Relaxed structures from a DFT study of octafluorocyclobutane adsorbed on amorphous HfO2 with 6.7 OH per nm²

They can include metastable forms and reference structures, such as a clean host or a free molecule. Learned potentials proposed many of the starting structures, and made any amorphous part.

A slab (C4F8H14Hf28O63), relaxed in r2SCAN+rVV10 with the first 49 atoms held:
117
Lattice="11.0452 0 0 -0.3012 10.8186 0 0 0 34" pbc="T T F"
H 3.936 6.808 5
O 4.146 7.473 5.655
H 0.503 1.544 6.021
H 2.618 3.776 6.006
O 1.034 0.885 6.479
O 1.971 3.436 6.627
H 6.892 8.544 6.691
O 1.544 9.102 6.869
O 9.528 8.735 7.066
Hf 3.057 7.979 7.209
H 4.377 10.627 7.22
O 2.018 6.307 7.3
O 4.565 9.685 7.311
O 6.901 8.257 7.61
Hf -0.088 9.996 7.559
O 10.165 4.413 7.75
Hf 2.333 1.742 7.914
O 4.261 1.958 7.916
Hf 1.026 4.792 7.981
H 6.879 6.044 7.958
O 9.872 0.572 8.287
O 6.962 5.309 8.578
O 7.571 2.533 8.751
Hf 8.725 8.243 8.782
O 1.72 0.124 8.932
Hf 5.617 9.168 9.042
O 1.548 3.061 9.13
Hf 8.717 4.309 9.109
O 3.958 7.954 9.117
Hf 5.618 2.347 9.356
O 9.403 6.454 9.389
O 10.53 9.066 9.431
O 5.564 0.263 9.567
Hf 8.797 1.012 9.78
O 7.66 9.826 9.836
O 0.983 5.385 9.872
O 5.046 4.194 9.951
O 6.887 7.56 9.973
O 9.74 2.813 10.215
Hf 6.206 5.764 10.69
O 1.466 8.172 10.661
Hf 0.733 10.249 10.7
Hf -0.152 6.857 10.828
Hf 0.517 3.438 10.92
O 7.726 4.499 10.956
O 4.279 2.079 11.061
O 6.846 1.814 11.203
Hf 3.387 7.977 11.179
O 5.192 9.052 11.168
O 9.955 0.164 11.263
O 0.981 1.475 11.336
O 4.176 6.114 11.33
O 2.795 10.175 11.547
Hf 5.155 0.3 11.634
O 10.293 5.041 11.59
Hf 7.383 8.698 11.746
Hf 4.029 4.004 11.767
O 9.405 8.093 11.791
O 2.093 3.874 12.158
O 6.735 6.884 12.469
O 6.69 10.46 12.493
Hf 7.482 3.122 12.609
O 5.775 4.24 12.612
O 0.446 9.905 12.729
O 0.391 6.871 12.916
Hf 10.785 1.063 12.987
O -0.068 3.157 13.201
O 3.017 8.111 13.242
O 8.857 1.723 13.263
O 4.42 0.157 13.525
Hf 10.226 5.151 13.574
O 8.285 4.689 13.806
Hf 10.155 8.595 13.753
O 7.941 8.763 13.838
Hf 2.243 10.082 13.758
H 5.805 4.853 13.93
O 3.208 5.202 14.015
O 1.564 1.227 14.073
O 6.562 1.863 14.1
Hf 7.909 0.127 14.151
Hf 1.863 3.325 14.157
O 3.899 2.856 14.3
Hf 7.419 6.689 14.377
Hf 1.93 6.799 14.374
O 9.629 10.521 14.402
O 9.459 6.836 14.613
O 0.749 5.047 14.812
O 5.891 5.294 14.85
O 0.99 8.617 14.86
Hf 4.925 1.318 15.085
O 3.103 10.677 15.706
O 6.2 10.655 15.679
Hf 4.188 4.669 15.801
F 10.108 2.825 15.864
H 6.102 9.72 15.944
O 6.631 7.641 15.952
O 2.354 3.585 16.243
O 2.956 6.452 16.171
H 2.495 10.736 16.449
H 6.049 7.132 16.538
F 8.399 1.666 16.607
O 5.054 2.801 16.607
H 1.689 4.161 16.638
C 9.337 2.563 16.926
F 8.848 4.987 16.881
H 3.162 6.914 16.987
H 5.519 2.822 17.444
O 4.913 5.532 17.488
C 8.841 3.882 17.614
F 0.406 1.861 17.976
H 5.643 5.184 18.002
C 10.201 2.247 18.196
F 7.633 3.712 18.19
F 0.004 4.501 18.347
C 9.997 3.732 18.667
F 9.577 1.385 19.011
F 9.664 3.911 19.941

A slab (C4F8H14Hf28O63), relaxed in r2SCAN+rVV10 with the first 49 atoms held:
117
Lattice="11.0452 0 0 -0.3012 10.8186 0 0 0 34" pbc="T T F"
H 3.936 6.808 5
O 4.146 7.473 5.655
H 0.503 1.544 6.021
H 2.618 3.776 6.006
O 1.034 0.885 6.479
O 1.971 3.436 6.627
H 6.892 8.544 6.691
O 1.544 9.102 6.869
O 9.528 8.735 7.066
Hf 3.057 7.979 7.209
H 4.377 10.627 7.22
O 2.018 6.307 7.3
O 4.565 9.685 7.311
O 6.901 8.257 7.61
Hf -0.088 9.996 7.559
O 10.165 4.413 7.75
Hf 2.333 1.742 7.914
O 4.261 1.958 7.916
Hf 1.026 4.792 7.981
H 6.879 6.044 7.958
O 9.872 0.572 8.287
O 6.962 5.309 8.578
O 7.571 2.533 8.751
Hf 8.725 8.243 8.782
O 1.72 0.124 8.932
Hf 5.617 9.168 9.042
O 1.548 3.061 9.13
Hf 8.717 4.309 9.109
O 3.958 7.954 9.117
Hf 5.618 2.347 9.356
O 9.403 6.454 9.389
O 10.53 9.066 9.431
O 5.564 0.263 9.567
Hf 8.797 1.012 9.78
O 7.66 9.826 9.836
O 0.983 5.385 9.872
O 5.046 4.194 9.951
O 6.887 7.56 9.973
O 9.74 2.813 10.215
Hf 6.206 5.764 10.69
O 1.466 8.172 10.661
Hf 0.733 10.249 10.7
Hf -0.152 6.857 10.828
Hf 0.517 3.438 10.92
O 7.726 4.499 10.956
O 4.279 2.079 11.061
O 6.846 1.814 11.203
Hf 3.387 7.977 11.179
O 5.192 9.052 11.168
O 9.954 0.161 11.263
O 0.979 1.474 11.332
O 4.176 6.113 11.33
O 2.793 10.173 11.547
Hf 5.159 0.301 11.635
O 10.293 5.04 11.59
Hf 7.385 8.701 11.746
Hf 4.029 4.004 11.765
O 9.405 8.091 11.792
O 2.093 3.869 12.158
O 6.736 6.887 12.47
O 6.689 10.459 12.497
Hf 7.481 3.121 12.612
O 5.774 4.24 12.612
O 0.443 9.902 12.729
O 0.388 6.87 12.918
Hf 10.787 1.063 12.981
O -0.068 3.155 13.203
O 3.016 8.106 13.242
O 8.859 1.72 13.255
O 4.417 0.162 13.522
Hf 10.225 5.15 13.575
O 8.283 4.691 13.81
Hf 10.156 8.593 13.755
O 7.948 8.768 13.839
Hf 2.244 10.084 13.755
H 5.8 4.86 13.929
O 3.203 5.195 14.015
O 1.576 1.222 14.056
O 6.561 1.859 14.098
Hf 7.911 0.129 14.157
Hf 1.864 3.322 14.158
O 3.9 2.856 14.311
Hf 7.417 6.691 14.376
Hf 1.929 6.798 14.374
O 9.636 10.528 14.414
O 9.457 6.834 14.619
O 0.746 5.043 14.814
O 5.883 5.303 14.848
O 0.988 8.613 14.861
Hf 4.926 1.312 15.088
O 6.191 10.645 15.673
O 3.114 10.664 15.704
Hf 4.187 4.662 15.802
O 6.625 7.65 15.947
H 6.095 9.708 15.932
F 10.559 2.438 15.991
O 2.957 6.448 16.169
F 8.572 1.574 16.322
O 2.347 3.583 16.25
H 6.039 7.144 16.53
H 2.523 10.704 16.46
O 5.05 2.792 16.614
H 1.674 4.161 16.63
C 9.799 1.75 16.846
F 0.586 0.112 16.855
H 3.164 6.908 16.986
C 10.476 0.45 17.416
H 5.453 2.798 17.483
O 4.908 5.522 17.491
F 9.338 10.229 17.451
H 5.649 5.189 18.001
C 9.785 2.378 18.284
F 10.384 3.565 18.378
C 10.621 1.159 18.817
F 8.554 2.439 18.809
F 0.841 1.489 19.095
F 10.077 0.508 19.844

A slab (C4F8H14Hf28O63), relaxed in r2SCAN+rVV10 with the first 49 atoms held:
117
Lattice="11.0452 0 0 -0.3012 10.8186 0 0 0 34" pbc="T T F"
H 3.936 6.808 5
O 4.146 7.473 5.655
H 0.503 1.544 6.021
H 2.618 3.776 6.006
O 1.034 0.885 6.479
O 1.971 3.436 6.627
H 6.892 8.544 6.691
O 1.544 9.102 6.869
O 9.528 8.735 7.066
Hf 3.057 7.979 7.209
H 4.377 10.627 7.22
O 2.018 6.307 7.3
O 4.565 9.685 7.311
O 6.901 8.257 7.61
Hf -0.088 9.996 7.559
O 10.165 4.413 7.75
Hf 2.333 1.742 7.914
O 4.261 1.958 7.916
Hf 1.026 4.792 7.981
H 6.879 6.044 7.958
O 9.872 0.572 8.287
O 6.962 5.309 8.578
O 7.571 2.533 8.751
Hf 8.725 8.243 8.782
O 1.72 0.124 8.932
Hf 5.617 9.168 9.042
O 1.548 3.061 9.13
Hf 8.717 4.309 9.109
O 3.958 7.954 9.117
Hf 5.618 2.347 9.356
O 9.403 6.454 9.389
O 10.53 9.066 9.431
O 5.564 0.263 9.567
Hf 8.797 1.012 9.78
O 7.66 9.826 9.836
O 0.983 5.385 9.872
O 5.046 4.194 9.951
O 6.887 7.56 9.973
O 9.74 2.813 10.215
Hf 6.206 5.764 10.69
O 1.466 8.172 10.661
Hf 0.733 10.249 10.7
Hf -0.152 6.857 10.828
Hf 0.517 3.438 10.92
O 7.726 4.499 10.956
O 4.279 2.079 11.061
O 6.846 1.814 11.203
Hf 3.387 7.977 11.179
O 5.192 9.052 11.168
O 9.955 0.164 11.263
O 0.981 1.475 11.336
O 4.176 6.114 11.33
O 2.795 10.175 11.547
Hf 5.155 0.3 11.634
O 10.293 5.041 11.59
Hf 7.383 8.698 11.746
Hf 4.029 4.004 11.767
O 9.405 8.093 11.791
O 2.093 3.874 12.158
O 6.735 6.884 12.469
O 6.69 10.46 12.493
Hf 7.482 3.123 12.608
O 5.775 4.24 12.612
O 0.446 9.905 12.729
O 0.391 6.871 12.916
Hf 10.785 1.063 12.986
O -0.067 3.157 13.2
O 3.017 8.111 13.242
O 8.857 1.723 13.263
O 4.421 0.156 13.526
Hf 10.226 5.151 13.574
O 8.285 4.689 13.806
Hf 10.155 8.595 13.753
O 7.941 8.763 13.838
Hf 2.243 10.082 13.758
H 5.806 4.853 13.93
O 3.208 5.202 14.015
O 1.564 1.227 14.072
O 6.562 1.863 14.099
Hf 7.909 0.127 14.151
Hf 1.863 3.325 14.156
O 3.899 2.856 14.298
Hf 7.42 6.689 14.377
Hf 1.93 6.799 14.373
O 9.629 10.521 14.402
O 9.459 6.836 14.613
O 0.749 5.047 14.812
O 5.891 5.295 14.85
O 0.99 8.617 14.86
Hf 4.924 1.318 15.085
O 3.102 10.678 15.706
O 6.2 10.656 15.679
Hf 4.188 4.67 15.801
F 10.114 2.821 15.86
H 6.102 9.721 15.945
O 6.631 7.641 15.952
O 2.354 3.585 16.243
O 2.955 6.452 16.171
H 2.494 10.738 16.448
H 6.049 7.132 16.538
F 8.403 1.664 16.602
O 5.054 2.801 16.607
H 1.689 4.161 16.636
C 9.342 2.559 16.922
F 8.859 4.984 16.879
H 3.161 6.914 16.986
H 5.519 2.821 17.443
O 4.913 5.532 17.488
C 8.849 3.879 17.612
F 0.411 1.852 17.97
H 5.642 5.183 18.003
C 10.207 2.24 18.191
F 7.641 3.711 18.187
F 0.013 4.492 18.345
C 10.005 3.725 18.664
F 9.582 1.379 19.005
F 9.673 3.904 19.938

A slab (C4F8H14Hf28O63), relaxed in r2SCAN+rVV10 with the first 49 atoms held:
117
Lattice="11.0452 0 0 -0.3012 10.8186 0 0 0 34" pbc="T T F"
H 3.936 6.808 5
O 4.146 7.473 5.655
H 0.503 1.544 6.021
H 2.618 3.776 6.006
O 1.034 0.885 6.479
O 1.971 3.436 6.627
H 6.892 8.544 6.691
O 1.544 9.102 6.869
O 9.528 8.735 7.066
Hf 3.057 7.979 7.209
H 4.377 10.627 7.22
O 2.018 6.307 7.3
O 4.565 9.685 7.311
O 6.901 8.257 7.61
Hf -0.088 9.996 7.559
O 10.165 4.413 7.75
Hf 2.333 1.742 7.914
O 4.261 1.958 7.916
Hf 1.026 4.792 7.981
H 6.879 6.044 7.958
O 9.872 0.572 8.287
O 6.962 5.309 8.578
O 7.571 2.533 8.751
Hf 8.725 8.243 8.782
O 1.72 0.124 8.932
Hf 5.617 9.168 9.042
O 1.548 3.061 9.13
Hf 8.717 4.309 9.109
O 3.958 7.954 9.117
Hf 5.618 2.347 9.356
O 9.403 6.454 9.389
O 10.53 9.066 9.431
O 5.564 0.263 9.567
Hf 8.797 1.012 9.78
O 7.66 9.826 9.836
O 0.983 5.385 9.872
O 5.046 4.194 9.951
O 6.887 7.56 9.973
O 9.74 2.813 10.215
Hf 6.206 5.764 10.69
O 1.466 8.172 10.661
Hf 0.733 10.249 10.7
Hf -0.152 6.857 10.828
Hf 0.517 3.438 10.92
O 7.726 4.499 10.956
O 4.279 2.079 11.061
O 6.846 1.814 11.203
Hf 3.387 7.977 11.179
O 5.192 9.052 11.168
O 9.954 0.161 11.264
O 0.979 1.474 11.331
O 4.176 6.113 11.33
O 2.794 10.173 11.547
Hf 5.159 0.301 11.635
O 10.293 5.04 11.59
Hf 7.385 8.701 11.746
Hf 4.029 4.004 11.765
O 9.405 8.091 11.792
O 2.094 3.869 12.158
O 6.736 6.887 12.47
O 6.689 10.459 12.497
Hf 7.481 3.121 12.613
O 5.774 4.24 12.613
O 0.444 9.902 12.728
O 0.388 6.87 12.918
Hf 10.787 1.063 12.981
O -0.068 3.155 13.201
O 3.016 8.106 13.241
O 8.859 1.721 13.256
O 4.417 0.163 13.522
Hf 10.225 5.15 13.575
O 8.283 4.691 13.81
Hf 10.156 8.593 13.755
O 7.949 8.768 13.839
Hf 2.245 10.084 13.755
H 5.8 4.86 13.93
O 3.203 5.195 14.015
O 1.578 1.222 14.055
O 6.562 1.86 14.099
Hf 7.911 0.13 14.157
Hf 1.864 3.322 14.157
O 3.901 2.857 14.311
Hf 7.417 6.691 14.376
Hf 1.929 6.798 14.374
O 9.637 10.528 14.414
O 9.457 6.834 14.619
O 0.746 5.042 14.813
O 5.883 5.303 14.849
O 0.988 8.613 14.861
Hf 4.927 1.312 15.089
O 6.192 10.645 15.673
O 3.116 10.662 15.704
Hf 4.186 4.662 15.803
O 6.624 7.65 15.946
H 6.095 9.708 15.933
F 10.566 2.42 15.973
O 2.346 3.583 16.25
O 2.957 6.448 16.169
F 8.581 1.566 16.336
H 6.039 7.144 16.529
H 2.529 10.697 16.463
O 5.049 2.792 16.615
H 1.673 4.161 16.629
F 0.604 0.103 16.841
C 9.817 1.738 16.841
H 3.164 6.908 16.986
C 10.492 0.433 17.404
F 9.357 10.211 17.43
H 5.449 2.798 17.485
O 4.907 5.521 17.492
H 5.646 5.189 18.003
C 9.827 2.369 18.278
F 10.458 3.54 18.362
C 10.639 1.133 18.809
F 8.603 2.465 18.813
F 0.862 1.436 19.104
F 10.071 0.484 19.825

The free adsorbate (C4F8), relaxed in r2SCAN+rVV10:
12
C4F8
F -1.956 0.61 0.333
C -0.753 0.775 -0.234
F -0.741 1.878 -0.977
C -0.259 -0.544 -0.927
F -1.193 -1.437 -1.242
F 0.511 -0.282 -1.993
C 0.607 -0.857 0.344
F 1.862 -1.244 0.125
F -0.009 -1.723 1.16
C 0.403 0.626 0.817
F 0.072 0.803 2.093
F 1.456 1.393 0.501
